Relaxed structures: P4/nmm SrHBr(001) on R3m InSe(0001)

5 cells of SrHBr(001) on 6 of InSe(0001), with [100] along [1-210]; the film is strained by −0.8% and −4.5% in the plane and +3.9% along its normal. The learned potential PET-MAD placed the film on the substrate, for up to three pairs of terminations. DFT then relaxed up to 6 Å on each side of the interface, with the rest of the substrate held and the rest of the film rigid, and the same atoms of each slab alone.

The interface (30 Br, 30 H, 36 In, 36 Se and 30 Sr atoms), relaxed in r2SCAN+rVV10:
162
Lattice="4.022 0 0 0 20.8989 0 0 0 60.48" pbc="T T F"
Se 0.005 0.006 7.244
Se 2.016 3.489 7.244
Se 0.005 6.972 7.244
Se 2.016 10.455 7.244
Se 0.005 13.938 7.244
Se 2.016 17.422 7.244
In 0.005 2.328 8.517
In 2.016 5.812 8.517
In 0.005 9.295 8.517
In 2.016 12.778 8.517
In 0.005 16.261 8.517
In 2.016 19.744 8.517
In 0 2.322 11.312
In 2.011 5.805 11.312
In 0 9.288 11.312
In 2.011 12.772 11.312
In 0 16.255 11.312
In 2.011 19.738 11.312
Se 0 0 12.583
Se 2.011 3.483 12.583
Se 0 6.966 12.583
Se 2.011 10.45 12.583
Se 0 13.933 12.583
Se 2.011 17.416 12.583
Se 0 2.322 15.687
Se 2.011 5.805 15.687
Se 0 9.288 15.687
Se 2.011 12.772 15.687
Se 0 16.255 15.687
Se 2.011 19.738 15.687
In 2.011 1.161 16.957
In 0 4.644 16.957
In 2.011 8.127 16.957
In 0 11.611 16.957
In 2.011 15.094 16.957
In 0 18.577 16.957
In 2.011 1.161 19.745
In 0 4.644 19.745
In 2.011 8.127 19.745
In 0 11.611 19.745
In 2.011 15.094 19.745
In 0 18.577 19.745
Se 0 2.322 21.015
Se 2.011 5.805 21.015
Se 0 9.288 21.015
Se 2.011 12.772 21.015
Se 0 16.255 21.015
Se 2.011 19.738 21.015
Se 2.011 1.161 24.119
Se 0 4.644 24.119
Se 2.011 8.127 24.119
Se 0 11.611 24.119
Se 2.011 15.094 24.119
Se 0 18.577 24.119
In 0.002 0.005 25.386
In 2.009 3.482 25.367
In 0.002 6.969 25.376
In 2.009 10.447 25.384
In 0.001 13.935 25.402
In 2.009 17.416 25.395
In 1.99 3.478 28.129
In 0.013 6.968 28.147
In 0.012 0.023 28.169
In 1.994 10.421 28.168
In 0.003 13.925 28.206
In 1.995 17.416 28.191
Se 2.028 1.183 29.433
Se 3.996 4.637 29.374
Se 2.03 8.097 29.434
Se 4.001 11.577 29.436
Se 4.003 18.604 29.436
Se 2.017 15.094 29.481
Br 0.526 0.466 32.783
Br 0.528 8.863 32.778
Br 0.566 13.047 32.787
Br 0.568 17.181 32.792
Br 0.585 4.665 32.872
Sr 2.567 2.559 34.108
Sr 2.567 6.771 34.107
Sr 2.563 10.945 34.084
Sr 2.572 15.114 34.091
Sr 2.563 19.283 34.088
H 2.56 0.473 35.467
H 0.555 2.558 35.485
H 2.573 4.665 35.477
H 0.555 6.772 35.485
H 2.561 8.857 35.465
H 0.553 10.941 35.472
H 2.569 13.024 35.463
H 0.559 15.113 35.482
H 2.569 17.202 35.465
H 0.553 19.287 35.475
Sr 0.553 0.478 36.878
Sr 0.558 4.665 36.868
Sr 0.553 8.852 36.877
Sr 0.556 13.026 36.87
Sr 0.556 17.201 36.871
Br 2.566 2.575 38.079
Br 2.566 6.754 38.079
Br 2.566 10.934 38.079
Br 2.566 15.114 38.079
Br 2.566 19.294 38.079
Br 0.555 0.485 40.345
Br 0.555 4.665 40.345
Br 0.555 8.845 40.345
Br 0.555 13.024 40.345
Br 0.555 17.204 40.345
Sr 2.566 2.575 41.568
Sr 2.566 6.754 41.568
Sr 2.566 10.934 41.568
Sr 2.566 15.114 41.568
Sr 2.566 19.294 41.568
H 2.566 0.484 42.971
H 0.555 2.574 42.98
H 2.566 4.664 42.971
H 0.555 6.754 42.98
H 2.566 8.844 42.971
H 0.555 10.934 42.98
H 2.566 13.024 42.971
H 0.555 15.114 42.98
H 2.566 17.203 42.971
H 0.555 19.293 42.98
Sr 0.555 0.485 44.383
Sr 0.555 4.664 44.383
Sr 0.555 8.844 44.383
Sr 0.555 13.024 44.383
Sr 0.555 17.204 44.383
Br 2.566 2.575 45.607
Br 2.566 6.754 45.607
Br 2.566 10.934 45.607
Br 2.566 15.114 45.607
Br 2.566 19.294 45.607
Br 0.555 0.485 47.872
Br 0.555 4.665 47.872
Br 0.555 8.845 47.872
Br 0.555 13.024 47.872
Br 0.555 17.204 47.872
Sr 2.562 2.577 49.111
Sr 2.562 6.756 49.111
Sr 2.562 10.936 49.111
Sr 2.562 15.116 49.111
Sr 2.562 19.296 49.111
H 2.561 0.485 50.5
H 0.557 2.576 50.514
H 2.561 4.665 50.5
H 0.557 6.756 50.514
H 2.561 8.845 50.5
H 0.557 10.936 50.514
H 2.561 13.025 50.5
H 0.557 15.115 50.514
H 2.561 17.205 50.5
H 0.557 19.295 50.514
Sr 0.555 0.486 51.893
Sr 0.555 4.666 51.893
Sr 0.555 8.845 51.893
Sr 0.555 13.025 51.893
Sr 0.555 17.205 51.893
Br 2.565 2.577 53.231
Br 2.565 6.757 53.231
Br 2.565 10.936 53.231
Br 2.565 15.116 53.231
Br 2.565 19.296 53.231

The strained slab of P4/nmm SrHBr(001) alone (30 Br, 30 H and 30 Sr atoms), relaxed in r2SCAN+rVV10:
90
Lattice="4.022 0 0 0 20.8989 0 0 0 33.6" pbc="T T F"
Br 0.553 0.484 6.578
Br 0.553 4.663 6.577
Br 0.553 8.843 6.577
Br 0.553 13.023 6.577
Br 0.553 17.203 6.577
Sr 2.564 2.574 7.888
Sr 2.564 6.753 7.887
Sr 2.564 10.933 7.887
Sr 2.564 15.113 7.887
Sr 2.565 19.293 7.887
H 2.564 0.483 9.274
H 0.553 2.573 9.286
H 2.565 4.663 9.274
H 0.553 6.753 9.286
H 2.565 8.843 9.273
H 0.553 10.933 9.286
H 2.565 13.022 9.273
H 0.553 15.112 9.286
H 2.565 17.202 9.273
H 0.553 19.292 9.286
Sr 0.553 0.483 10.677
Sr 0.554 4.663 10.677
Sr 0.553 8.842 10.677
Sr 0.553 13.022 10.677
Sr 0.553 17.202 10.678
Br 2.565 2.572 11.9
Br 2.565 6.751 11.9
Br 2.565 10.931 11.9
Br 2.565 15.111 11.9
Br 2.565 19.291 11.9
Br 0.554 0.482 14.166
Br 0.554 4.662 14.166
Br 0.554 8.841 14.166
Br 0.554 13.021 14.166
Br 0.554 17.201 14.166
Sr 2.565 2.572 15.389
Sr 2.565 6.751 15.389
Sr 2.565 10.931 15.389
Sr 2.565 15.111 15.389
Sr 2.565 19.291 15.389
H 2.565 0.481 16.792
H 0.553 2.571 16.802
H 2.565 4.661 16.792
H 0.554 6.751 16.802
H 2.565 8.841 16.792
H 0.554 10.931 16.802
H 2.565 13.021 16.792
H 0.554 15.111 16.802
H 2.565 17.201 16.792
H 0.554 19.29 16.802
Sr 0.553 0.482 18.204
Sr 0.553 4.661 18.204
Sr 0.553 8.841 18.204
Sr 0.553 13.021 18.204
Sr 0.553 17.201 18.204
Br 2.565 2.572 19.428
Br 2.565 6.751 19.428
Br 2.565 10.931 19.428
Br 2.565 15.111 19.428
Br 2.565 19.291 19.428
Br 0.554 0.482 21.693
Br 0.554 4.662 21.693
Br 0.554 8.841 21.693
Br 0.554 13.021 21.693
Br 0.554 17.201 21.693
Sr 2.56 2.574 22.932
Sr 2.56 6.753 22.932
Sr 2.56 10.933 22.932
Sr 2.56 15.113 22.932
Sr 2.56 19.293 22.932
H 2.559 0.482 24.321
H 0.555 2.573 24.335
H 2.559 4.662 24.321
H 0.555 6.753 24.335
H 2.559 8.842 24.321
H 0.555 10.933 24.335
H 2.559 13.022 24.321
H 0.555 15.112 24.335
H 2.559 17.202 24.321
H 0.555 19.292 24.335
Sr 0.554 0.483 25.715
Sr 0.554 4.663 25.715
Sr 0.554 8.842 25.715
Sr 0.554 13.022 25.715
Sr 0.554 17.202 25.715
Br 2.564 2.574 27.052
Br 2.564 6.754 27.052
Br 2.564 10.933 27.052
Br 2.564 15.113 27.052
Br 2.564 19.293 27.052
